Relaxed structures from a DFT study of W at the Σ7 (321)[-111] symmetric tilt grain boundary in bcc Mo

They can include metastable forms and reference structures, such as a clean host or a free molecule. Learned potentials proposed many of the starting structures, and made any amorphous part.

A periodic cell (Mo149W), relaxed in r2SCAN with the first 20 atoms held:
150
Lattice="7.2764 6.8065 0 -6.3669 6.8065 0 0 0 25.7458" pbc="T T T"
Mo -0.894 1.156 0.536
Mo -4.533 7.961 0.536
Mo -1.804 7.962 0.536
Mo 0.925 7.962 0.536
Mo 3.654 7.962 0.536
Mo -1.869 3.673 0.943
Mo 0.859 3.672 0.943
Mo 3.588 3.673 0.943
Mo -0.05 10.479 0.943
Mo 2.678 10.479 0.943
Mo 0.036 1.312 23.963
Mo -3.602 8.119 23.963
Mo -0.873 8.119 23.963
Mo 1.855 8.119 23.963
Mo 4.584 8.119 23.963
Mo -2.767 5.698 24.999
Mo -0.039 5.698 24.999
Mo 2.69 5.698 24.999
Mo 5.419 5.698 24.999
Mo 1.78 12.504 24.999
Mo -5.473 6.001 2.044
Mo -2.744 6.001 2.044
Mo -0.016 6.001 2.043
Mo 2.713 6.001 2.043
Mo 5.442 6.001 2.043
Mo -0.02 1.691 2.897
Mo -3.658 8.497 2.897
Mo -0.929 8.497 2.897
Mo 1.799 8.497 2.897
Mo 4.528 8.497 2.897
Mo -3.647 4.077 3.636
Mo -0.919 4.077 3.636
Mo 1.81 4.077 3.636
Mo -1.828 10.884 3.636
Mo 0.9 10.884 3.636
Mo -4.576 6.514 4.538
Mo -1.848 6.514 4.537
Mo 0.881 6.514 4.537
Mo 3.61 6.514 4.537
Mo 6.338 6.514 4.538
Mo -1.846 2.15 5.373
Mo 0.883 2.15 5.373
Mo -2.756 8.956 5.373
Mo -0.027 8.956 5.373
Mo 2.702 8.956 5.373
Mo -2.746 4.569 6.191
Mo -0.017 4.569 6.191
Mo 2.711 4.569 6.191
Mo -0.927 11.375 6.191
Mo 1.802 11.375 6.191
Mo -0.021 0.206 7.049
Mo -3.659 7.012 7.049
Mo -0.93 7.012 7.049
Mo 1.798 7.012 7.049
Mo 4.527 7.012 7.049
Mo -0.932 2.633 7.918
Mo 1.797 2.633 7.918
Mo -1.841 9.44 7.918
Mo 0.887 9.44 7.918
Mo 3.616 9.44 7.918
Mo -4.563 5.044 8.698
Mo -1.834 5.044 8.698
Mo 0.895 5.044 8.697
Mo 3.624 5.045 8.697
Mo -0.015 11.851 8.697
Mo -5.467 7.514 9.562
Mo -2.738 7.513 9.562
Mo -0.009 7.513 9.561
Mo 2.719 7.513 9.562
Mo 5.448 7.514 9.562
Mo -2.732 3.084 10.531
Mo -0.003 3.084 10.532
Mo 2.726 3.085 10.53
Mo -0.913 9.89 10.53
Mo 1.815 9.891 10.531
Mo -3.683 5.497 11.088
Mo -0.954 5.497 11.088
Mo 1.774 5.497 11.087
Mo 4.503 5.497 11.088
Mo 0.864 12.304 11.088
Mo -0.88 1.114 12.123
Mo -4.517 7.922 12.123
Mo -1.791 7.918 12.121
Mo 0.937 7.92 12.121
Mo 3.667 7.92 12.121
Mo -2.75 5.659 13.407
Mo -0.023 5.659 13.407
Mo 2.707 5.662 13.405
Mo 5.435 5.658 13.407
Mo 1.796 12.463 13.405
Mo -1.772 3.14 13.812
Mo 0.957 3.14 13.819
Mo 0.047 9.947 13.81
Mo 2.775 9.947 13.809
Mo -2.688 9.95 13.823
Mo -4.54 7.61 14.913
Mo -1.807 7.618 14.915
Mo 0.922 7.62 14.914
Mo 3.65 7.619 14.915
Mo 6.377 7.616 14.915
Mo -3.625 5.118 15.767
Mo -0.897 5.121 15.767
Mo 1.83 5.126 15.766
Mo 4.56 5.12 15.767
Mo 0.923 11.925 15.768
Mo 0.004 2.734 16.508
W 2.736 2.732 16.508
Mo -0.903 9.54 16.51
Mo 1.824 9.54 16.509
Mo 4.551 9.54 16.508
Mo -5.433 7.104 17.409
Mo -2.705 7.103 17.409
Mo 0.024 7.103 17.41
Mo 2.752 7.104 17.41
Mo 5.48 7.103 17.41
Mo -1.799 4.66 18.246
Mo 0.931 4.66 18.244
Mo 3.658 4.661 18.246
Mo 0.021 11.469 18.246
Mo 2.749 11.467 18.246
Mo -0.899 2.241 19.064
Mo 1.83 2.241 19.064
Mo -1.809 9.048 19.063
Mo 0.921 9.048 19.064
Mo 3.649 9.048 19.064
Mo -3.624 6.604 19.923
Mo -0.895 6.604 19.922
Mo 1.834 6.605 19.922
Mo 4.562 6.605 19.923
Mo 0.924 13.411 19.922
Mo -2.713 4.175 20.791
Mo 0.016 4.176 20.792
Mo 2.744 4.176 20.793
Mo -0.894 10.982 20.791
Mo 1.834 10.982 20.791
Mo 0.916 1.765 21.574
Mo -2.722 8.572 21.573
Mo 0.006 8.572 21.572
Mo 2.735 8.572 21.573
Mo 5.464 8.572 21.573
Mo -4.546 6.102 22.436
Mo -1.818 6.102 22.436
Mo 0.911 6.102 22.436
Mo 3.64 6.102 22.436
Mo 6.368 6.102 22.436
Mo -0.916 3.726 23.406
Mo 1.812 3.726 23.407
Mo -1.826 10.532 23.406
Mo 0.903 10.532 23.406
Mo 3.631 10.532 23.407

A periodic cell (Mo149W), relaxed in r2SCAN with the first 20 atoms held:
150
Lattice="7.2764 6.8065 0 -6.3669 6.8065 0 0 0 25.7458" pbc="T T T"
Mo -0.894 1.156 0.536
Mo -4.533 7.961 0.536
Mo -1.804 7.962 0.536
Mo 0.925 7.962 0.536
Mo 3.654 7.962 0.536
Mo -1.869 3.673 0.943
Mo 0.859 3.672 0.943
Mo 3.588 3.673 0.943
Mo -0.05 10.479 0.943
Mo 2.678 10.479 0.943
Mo 0.036 1.312 23.963
Mo -3.602 8.119 23.963
Mo -0.873 8.119 23.963
Mo 1.855 8.119 23.963
Mo 4.584 8.119 23.963
Mo -2.767 5.698 24.999
Mo -0.039 5.698 24.999
Mo 2.69 5.698 24.999
Mo 5.419 5.698 24.999
Mo 1.78 12.504 24.999
Mo -5.473 5.999 2.043
Mo -2.744 5.999 2.043
Mo -0.016 5.999 2.043
Mo 2.713 5.999 2.043
Mo 5.442 5.999 2.043
Mo -0.02 1.688 2.897
Mo -3.658 8.494 2.897
Mo -0.929 8.494 2.897
Mo 1.8 8.494 2.897
Mo 4.528 8.494 2.897
Mo -3.648 4.074 3.636
Mo -0.919 4.074 3.636
Mo 1.81 4.074 3.636
Mo -1.828 10.88 3.636
Mo 0.9 10.88 3.636
Mo -4.577 6.509 4.536
Mo -1.848 6.509 4.538
Mo 0.88 6.509 4.538
Mo 3.609 6.509 4.538
Mo 6.338 6.509 4.538
Mo -1.846 2.144 5.373
Mo 0.883 2.145 5.373
Mo -2.756 8.951 5.372
Mo -0.027 8.951 5.373
Mo 2.702 8.951 5.372
Mo -2.746 4.562 6.19
Mo -0.017 4.562 6.192
Mo 2.711 4.563 6.191
Mo -0.927 11.37 6.191
Mo 1.802 11.37 6.191
Mo -0.021 0.199 7.049
Mo -3.66 7.005 7.048
Mo 1.798 7.006 7.049
Mo 4.526 7.006 7.049
Mo -0.931 7.006 7.05
Mo -0.931 2.625 7.917
Mo 1.798 2.625 7.919
Mo -1.84 9.435 7.916
Mo 0.889 9.434 7.917
Mo 3.616 9.433 7.917
Mo -4.562 5.038 8.701
Mo -1.835 5.038 8.699
Mo 0.895 5.037 8.7
Mo 3.623 5.04 8.7
Mo -0.015 11.845 8.7
Mo -5.468 7.503 9.563
W -2.738 7.504 9.564
Mo -0.008 7.504 9.561
Mo 2.721 7.504 9.563
Mo 5.448 7.504 9.563
Mo -2.734 3.076 10.526
Mo -0.006 3.078 10.529
Mo 2.722 3.08 10.526
Mo -0.916 9.883 10.525
Mo 1.813 9.883 10.527
Mo -3.684 5.481 11.098
Mo -0.956 5.488 11.093
Mo 1.774 5.49 11.093
Mo 4.504 5.486 11.094
Mo 0.864 12.293 11.095
Mo -0.883 1.112 12.12
Mo -4.517 7.919 12.119
Mo -1.795 7.915 12.119
Mo 0.937 7.919 12.12
Mo 3.665 7.919 12.12
Mo -2.753 5.674 13.417
Mo -0.024 5.67 13.412
Mo 2.704 5.671 13.412
Mo 5.432 5.673 13.414
Mo 1.793 12.478 13.414
Mo 0.954 3.149 13.806
Mo -1.776 3.15 13.804
Mo -2.686 9.959 13.806
Mo 0.044 9.957 13.804
Mo 2.772 9.958 13.805
Mo -4.537 7.63 14.916
Mo -1.807 7.63 14.917
Mo 0.92 7.629 14.916
Mo 3.649 7.63 14.916
Mo 6.377 7.63 14.917
Mo -3.626 5.128 15.77
Mo -0.896 5.128 15.769
Mo 1.832 5.128 15.769
Mo 4.56 5.128 15.769
Mo 0.922 11.934 15.769
Mo 0.003 2.743 16.509
Mo 2.731 2.743 16.508
Mo -0.907 9.55 16.508
Mo 1.822 9.549 16.508
Mo 4.55 9.55 16.508
Mo -5.435 7.111 17.411
Mo -2.706 7.111 17.41
Mo 0.023 7.111 17.41
Mo 2.751 7.111 17.41
Mo 5.48 7.111 17.41
Mo -1.799 4.668 18.246
Mo 0.929 4.668 18.246
Mo 3.658 4.668 18.246
Mo 0.019 11.475 18.246
Mo 2.748 11.475 18.246
Mo -0.899 2.248 19.064
Mo 1.83 2.248 19.064
Mo -1.809 9.054 19.063
Mo 0.92 9.054 19.064
Mo 3.649 9.054 19.063
Mo -3.624 6.611 19.923
Mo -0.896 6.611 19.923
Mo 1.833 6.611 19.923
Mo 4.562 6.611 19.923
Mo 0.923 13.417 19.923
Mo -2.713 4.18 20.791
Mo 0.015 4.18 20.791
Mo 2.744 4.18 20.791
Mo -0.894 10.986 20.791
Mo 1.834 10.986 20.791
Mo 0.916 1.769 21.573
Mo -2.722 8.576 21.573
Mo 0.007 8.576 21.573
Mo 2.735 8.576 21.573
Mo 5.464 8.576 21.573
Mo -4.546 6.105 22.436
Mo -1.817 6.105 22.436
Mo 0.911 6.105 22.436
Mo 3.64 6.105 22.436
Mo 6.368 6.105 22.436
Mo -0.917 3.727 23.406
Mo 1.812 3.727 23.406
Mo -1.826 10.534 23.406
Mo 0.902 10.534 23.406
Mo 3.631 10.534 23.406

A periodic cell (Mo149W), relaxed in r2SCAN with the first 20 atoms held:
150
Lattice="7.2764 6.8065 0 -6.3669 6.8065 0 0 0 25.7458" pbc="T T T"
Mo -0.894 1.156 0.536
Mo -4.533 7.961 0.536
Mo -1.804 7.962 0.536
Mo 0.925 7.962 0.536
Mo 3.654 7.962 0.536
Mo -1.869 3.673 0.943
Mo 0.859 3.672 0.943
Mo 3.588 3.673 0.943
Mo -0.05 10.479 0.943
Mo 2.678 10.479 0.943
Mo 0.036 1.312 23.963
Mo -3.602 8.119 23.963
Mo -0.873 8.119 23.963
Mo 1.855 8.119 23.963
Mo 4.584 8.119 23.963
Mo -2.767 5.698 24.999
Mo -0.039 5.698 24.999
Mo 2.69 5.698 24.999
Mo 5.419 5.698 24.999
Mo 1.78 12.504 24.999
Mo -5.473 6.001 2.044
Mo -2.745 6.001 2.044
Mo -0.016 6.001 2.043
Mo 2.713 6.001 2.043
Mo 5.441 6.001 2.043
Mo -0.02 1.691 2.897
Mo -3.658 8.498 2.897
Mo -0.929 8.498 2.896
Mo 1.799 8.497 2.897
Mo 4.528 8.498 2.897
Mo -3.648 4.077 3.636
Mo -0.919 4.077 3.636
Mo 1.809 4.077 3.636
Mo -1.829 10.884 3.636
Mo 0.9 10.884 3.636
Mo -4.577 6.514 4.537
Mo -1.849 6.514 4.537
Mo 0.88 6.514 4.537
Mo 3.609 6.514 4.537
Mo 6.337 6.514 4.537
Mo -1.847 2.15 5.372
Mo 0.882 2.15 5.372
Mo -2.756 8.956 5.372
Mo -0.028 8.956 5.372
Mo 2.701 8.956 5.372
Mo -2.747 4.569 6.19
Mo -0.018 4.569 6.19
Mo 2.71 4.569 6.19
Mo -0.928 11.375 6.19
Mo 1.801 11.375 6.19
Mo -0.022 0.206 7.048
Mo -3.66 7.013 7.048
Mo -0.931 7.012 7.048
Mo 1.797 7.012 7.048
Mo 4.526 7.012 7.048
Mo -0.933 2.633 7.917
Mo 1.796 2.633 7.918
Mo -1.843 9.44 7.918
Mo 0.886 9.439 7.917
Mo 3.615 9.439 7.917
Mo -4.564 5.044 8.696
Mo -1.835 5.044 8.697
Mo 0.894 5.044 8.698
Mo 3.622 5.044 8.697
Mo -0.016 11.85 8.697
Mo -5.469 7.514 9.561
Mo -2.739 7.513 9.561
Mo -0.011 7.513 9.561
Mo 2.718 7.513 9.561
Mo 5.446 7.513 9.561
Mo -2.734 3.084 10.53
Mo -0.006 3.083 10.53
Mo 2.724 3.083 10.531
Mo -0.915 9.891 10.529
Mo 1.814 9.89 10.53
Mo -3.687 5.497 11.083
Mo -0.955 5.496 11.088
Mo 1.773 5.495 11.089
Mo 4.502 5.497 11.088
Mo 0.862 12.302 11.088
Mo -0.884 1.113 12.122
Mo -4.525 7.918 12.119
Mo -1.793 7.917 12.12
Mo 0.938 7.92 12.119
Mo 3.665 7.919 12.122
Mo -2.753 5.653 13.403
Mo -0.026 5.665 13.409
Mo 2.705 5.662 13.406
Mo 5.435 5.658 13.407
Mo 1.797 12.464 13.406
Mo -1.771 3.14 13.812
Mo 0.955 3.142 13.808
Mo -2.683 9.946 13.817
Mo 0.045 9.944 13.81
Mo 2.773 9.945 13.81
Mo -4.532 7.617 14.914
W -1.805 7.619 14.916
Mo 0.926 7.619 14.917
Mo 3.654 7.618 14.916
Mo 6.381 7.618 14.915
Mo -3.623 5.12 15.767
Mo -0.895 5.121 15.769
Mo 1.835 5.12 15.767
Mo 4.562 5.122 15.767
Mo 0.925 11.927 15.767
Mo 0.006 2.733 16.508
Mo 2.735 2.734 16.508
Mo -0.902 9.543 16.513
Mo 1.826 9.542 16.509
Mo 4.554 9.541 16.509
Mo -5.433 7.103 17.41
Mo -2.705 7.103 17.413
Mo 0.024 7.103 17.41
Mo 2.753 7.103 17.41
Mo 5.481 7.104 17.409
Mo -1.798 4.66 18.247
Mo 0.932 4.661 18.245
Mo 3.659 4.662 18.246
Mo 0.022 11.469 18.246
Mo 2.75 11.468 18.246
Mo -0.898 2.241 19.063
Mo 1.831 2.242 19.063
Mo -1.807 9.049 19.065
Mo 0.922 9.048 19.064
Mo 3.65 9.048 19.064
Mo -3.623 6.605 19.924
Mo -0.894 6.605 19.924
Mo 1.834 6.605 19.922
Mo 4.562 6.605 19.923
Mo 0.925 13.412 19.923
Mo -2.712 4.175 20.792
Mo 0.016 4.176 20.791
Mo 2.745 4.176 20.791
Mo -0.893 10.982 20.792
Mo 1.835 10.982 20.791
Mo 0.917 1.766 21.573
Mo -2.721 8.572 21.573
Mo 0.007 8.572 21.573
Mo 2.736 8.572 21.573
Mo 5.465 8.572 21.573
Mo -4.546 6.102 22.436
Mo -1.817 6.102 22.436
Mo 0.912 6.102 22.436
Mo 3.64 6.102 22.436
Mo 6.369 6.102 22.436
Mo -0.916 3.726 23.407
Mo 1.812 3.726 23.407
Mo -1.826 10.532 23.407
Mo 0.903 10.532 23.407
Mo 3.632 10.532 23.407

A periodic cell (Mo149W), relaxed in r2SCAN with the first 20 atoms held:
150
Lattice="7.2764 6.8065 0 -6.3669 6.8065 0 0 0 25.7458" pbc="T T T"
Mo -0.894 1.156 0.536
Mo -4.533 7.961 0.536
Mo -1.804 7.962 0.536
Mo 0.925 7.962 0.536
Mo 3.654 7.962 0.536
Mo -1.869 3.673 0.943
Mo 0.859 3.672 0.943
Mo 3.588 3.673 0.943
Mo -0.05 10.479 0.943
Mo 2.678 10.479 0.943
Mo 0.036 1.312 23.963
Mo -3.602 8.119 23.963
Mo -0.873 8.119 23.963
Mo 1.855 8.119 23.963
Mo 4.584 8.119 23.963
Mo -2.767 5.698 24.999
Mo -0.039 5.698 24.999
Mo 2.69 5.698 24.999
Mo 5.419 5.698 24.999
Mo 1.78 12.504 24.999
Mo -5.472 6.002 2.043
Mo -2.743 6.002 2.043
Mo -0.015 6.002 2.043
Mo 2.714 6.002 2.043
Mo 5.443 6.002 2.043
Mo -0.019 1.693 2.896
Mo -3.657 8.499 2.896
Mo -0.928 8.499 2.896
Mo 1.801 8.499 2.896
Mo 4.529 8.499 2.896
Mo -3.646 4.079 3.636
Mo -0.917 4.079 3.636
Mo 1.811 4.079 3.636
Mo -1.827 10.886 3.636
Mo 0.902 10.886 3.636
Mo -4.574 6.517 4.537
Mo -1.846 6.517 4.537
Mo 0.883 6.517 4.537
Mo 3.611 6.517 4.537
Mo 6.34 6.517 4.537
Mo -1.844 2.153 5.372
Mo 0.885 2.153 5.372
Mo -2.753 8.96 5.372
Mo -0.025 8.96 5.372
Mo 2.704 8.96 5.372
Mo -2.743 4.573 6.19
Mo -0.015 4.573 6.19
Mo 2.714 4.573 6.19
Mo -0.925 11.379 6.19
Mo 1.804 11.379 6.19
Mo -0.018 0.211 7.048
Mo -3.656 7.017 7.048
Mo -0.928 7.017 7.048
Mo 1.801 7.017 7.048
Mo 4.53 7.017 7.048
Mo -0.929 2.638 7.917
Mo 1.8 2.638 7.917
Mo -1.838 9.445 7.918
Mo 0.89 9.445 7.917
Mo 3.619 9.445 7.917
Mo -4.558 5.05 8.695
Mo -1.83 5.05 8.696
Mo 0.898 5.05 8.696
Mo 3.626 5.05 8.696
Mo -0.011 11.856 8.695
Mo -5.462 7.52 9.56
Mo -2.734 7.52 9.562
Mo -0.006 7.52 9.562
Mo 2.722 7.521 9.561
Mo 5.451 7.52 9.56
Mo -2.728 3.09 10.531
Mo 0.001 3.09 10.531
Mo 2.73 3.09 10.532
Mo -0.909 9.897 10.533
Mo 1.82 9.896 10.531
Mo -3.679 5.503 11.085
Mo -0.951 5.503 11.086
Mo 1.778 5.503 11.087
Mo 4.505 5.504 11.079
Mo 0.87 12.312 11.082
Mo -0.874 1.119 12.121
Mo -4.513 7.924 12.125
Mo -1.787 7.922 12.123
Mo 0.942 7.924 12.125
Mo 3.671 7.922 12.122
Mo -2.749 5.652 13.405
Mo -0.022 5.654 13.405
Mo 2.711 5.654 13.406
Mo 5.443 5.656 13.393
Mo 1.801 12.459 13.403
Mo -1.777 3.136 13.818
Mo 0.949 3.137 13.817
Mo 0.042 9.946 13.82
Mo 2.77 9.945 13.818
Mo -2.683 9.951 13.83
Mo -4.539 7.612 14.915
Mo -1.81 7.611 14.914
Mo 0.918 7.612 14.915
Mo 3.648 7.611 14.916
Mo 6.374 7.609 14.915
Mo -3.625 5.115 15.767
Mo -0.899 5.115 15.767
Mo 1.828 5.116 15.768
W 4.556 5.115 15.768
Mo 0.92 11.921 15.767
Mo 0.001 2.729 16.51
Mo 2.731 2.729 16.509
Mo -0.906 9.531 16.514
Mo 1.821 9.535 16.51
Mo 4.55 9.536 16.51
Mo -5.436 7.099 17.409
Mo -2.708 7.098 17.41
Mo 0.021 7.098 17.41
Mo 2.75 7.098 17.41
Mo 5.478 7.099 17.412
Mo -1.802 4.657 18.246
Mo 0.926 4.656 18.247
Mo 3.655 4.657 18.249
Mo 0.017 11.464 18.246
Mo 2.746 11.464 18.246
Mo -0.9 2.238 19.064
Mo 1.828 2.238 19.064
Mo -1.81 9.043 19.066
Mo 0.919 9.044 19.065
Mo 3.647 9.044 19.064
Mo -3.626 6.602 19.923
Mo -0.897 6.602 19.923
Mo 1.832 6.602 19.924
Mo 4.56 6.603 19.925
Mo 0.922 13.409 19.923
Mo -2.715 4.173 20.792
Mo 0.014 4.173 20.793
Mo 2.742 4.173 20.794
Mo -0.896 10.98 20.792
Mo 1.833 10.98 20.791
Mo 0.915 1.762 21.573
Mo -2.723 8.57 21.574
Mo 0.006 8.57 21.573
Mo 2.734 8.57 21.573
Mo 5.463 8.57 21.573
Mo -4.547 6.1 22.436
Mo -1.818 6.101 22.437
Mo 0.91 6.101 22.437
Mo 3.639 6.101 22.437
Mo 6.368 6.101 22.437
Mo -0.917 3.725 23.407
Mo 1.812 3.725 23.408
Mo -1.826 10.531 23.407
Mo 0.902 10.531 23.407
Mo 3.631 10.531 23.407

A periodic cell (Mo149W), relaxed in r2SCAN with the first 20 atoms held:
150
Lattice="7.2764 6.8065 0 -6.3669 6.8065 0 0 0 25.7458" pbc="T T T"
Mo -0.894 1.156 0.536
Mo -4.533 7.961 0.536
Mo -1.804 7.962 0.536
Mo 0.925 7.962 0.536
Mo 3.654 7.962 0.536
Mo -1.869 3.673 0.943
Mo 0.859 3.672 0.943
Mo 3.588 3.673 0.943
Mo -0.05 10.479 0.943
Mo 2.678 10.479 0.943
Mo 0.036 1.312 23.963
Mo -3.602 8.119 23.963
Mo -0.873 8.119 23.963
Mo 1.855 8.119 23.963
Mo 4.584 8.119 23.963
Mo -2.767 5.698 24.999
Mo -0.039 5.698 24.999
Mo 2.69 5.698 24.999
Mo 5.419 5.698 24.999
Mo 1.78 12.504 24.999
Mo -5.472 6 2.043
Mo -2.743 6.001 2.043
Mo -0.014 6 2.043
Mo 2.715 6 2.043
Mo 5.443 6.001 2.043
Mo -0.018 1.69 2.896
Mo -3.656 8.496 2.897
Mo -0.927 8.497 2.897
Mo 1.801 8.497 2.897
Mo 4.53 8.497 2.897
Mo -3.645 4.077 3.636
Mo -0.916 4.076 3.636
Mo 1.812 4.076 3.636
Mo -1.826 10.883 3.636
Mo 0.903 10.883 3.635
Mo -4.574 6.513 4.537
Mo -1.845 6.513 4.538
Mo 0.884 6.513 4.537
Mo 3.612 6.513 4.537
Mo 6.341 6.513 4.537
Mo -1.843 2.149 5.372
Mo 0.886 2.149 5.373
Mo -2.753 8.955 5.372
Mo -0.024 8.955 5.373
Mo 2.705 8.955 5.372
Mo -2.743 4.568 6.191
Mo -0.014 4.568 6.191
Mo 2.715 4.568 6.19
Mo -0.923 11.374 6.19
Mo 1.805 11.374 6.191
Mo -0.017 0.204 7.048
Mo -3.655 7.01 7.049
Mo -0.927 7.01 7.048
Mo 1.801 7.011 7.049
Mo 4.53 7.011 7.048
Mo -0.928 2.631 7.917
Mo 1.801 2.632 7.917
Mo -1.837 9.438 7.916
Mo 0.891 9.438 7.917
Mo 3.62 9.438 7.917
Mo -4.559 5.043 8.699
Mo -1.83 5.042 8.698
Mo 0.9 5.042 8.698
Mo 3.628 5.044 8.698
Mo -0.01 11.851 8.697
Mo -5.463 7.511 9.562
Mo -2.734 7.509 9.561
Mo -0.006 7.511 9.563
Mo 2.723 7.512 9.561
Mo 5.452 7.512 9.562
Mo -2.728 3.083 10.528
Mo 0.001 3.081 10.527
Mo 2.732 3.082 10.53
Mo -0.907 9.893 10.524
Mo 1.821 9.891 10.529
Mo -3.678 5.495 11.093
Mo -0.949 5.493 11.091
Mo 1.779 5.493 11.09
Mo 4.506 5.499 11.089
Mo 0.868 12.303 11.091
Mo -0.878 1.114 12.122
Mo -4.513 7.922 12.124
W -1.786 7.924 12.121
Mo 0.946 7.921 12.119
Mo 3.675 7.921 12.122
Mo -2.752 5.668 13.411
Mo -0.026 5.67 13.411
Mo 2.705 5.663 13.408
Mo 5.433 5.66 13.41
Mo 1.796 12.469 13.411
Mo -1.776 3.145 13.81
Mo 0.949 3.147 13.81
Mo -2.687 9.946 13.813
Mo 0.038 9.944 13.804
Mo 2.771 9.95 13.81
Mo -4.544 7.621 14.92
Mo -1.813 7.62 14.92
Mo 0.919 7.622 14.917
Mo 3.646 7.622 14.915
Mo 6.374 7.621 14.915
Mo -3.629 5.121 15.771
Mo -0.899 5.122 15.769
Mo 1.83 5.122 15.768
Mo 4.558 5.123 15.769
Mo 0.919 11.927 15.768
Mo -0.001 2.738 16.509
Mo 2.728 2.737 16.511
Mo -0.909 9.543 16.51
Mo 1.819 9.543 16.508
Mo 4.548 9.543 16.508
Mo -5.439 7.105 17.41
Mo -2.709 7.105 17.411
Mo 0.02 7.105 17.411
Mo 2.748 7.106 17.41
Mo 5.477 7.105 17.41
Mo -1.802 4.663 18.247
Mo 0.927 4.664 18.246
Mo 3.655 4.663 18.246
Mo 0.017 11.47 18.246
Mo 2.745 11.47 18.246
Mo -0.902 2.243 19.064
Mo 1.827 2.244 19.064
Mo -1.811 9.05 19.065
Mo 0.918 9.05 19.064
Mo 3.646 9.05 19.063
Mo -3.627 6.607 19.924
Mo -0.898 6.607 19.923
Mo 1.831 6.607 19.923
Mo 4.56 6.607 19.923
Mo 0.921 13.413 19.923
Mo -2.715 4.177 20.792
Mo 0.013 4.177 20.792
Mo 2.742 4.177 20.792
Mo -0.896 10.983 20.792
Mo 1.833 10.983 20.792
Mo 0.915 1.766 21.573
Mo -2.724 8.573 21.573
Mo 0.005 8.573 21.573
Mo 2.734 8.573 21.573
Mo 5.463 8.573 21.573
Mo -4.547 6.103 22.436
Mo -1.819 6.103 22.436
Mo 0.91 6.103 22.436
Mo 3.639 6.103 22.436
Mo 6.367 6.103 22.436
Mo -0.917 3.726 23.407
Mo 1.811 3.726 23.407
Mo -1.827 10.533 23.407
Mo 0.902 10.533 23.406
Mo 3.631 10.533 23.407
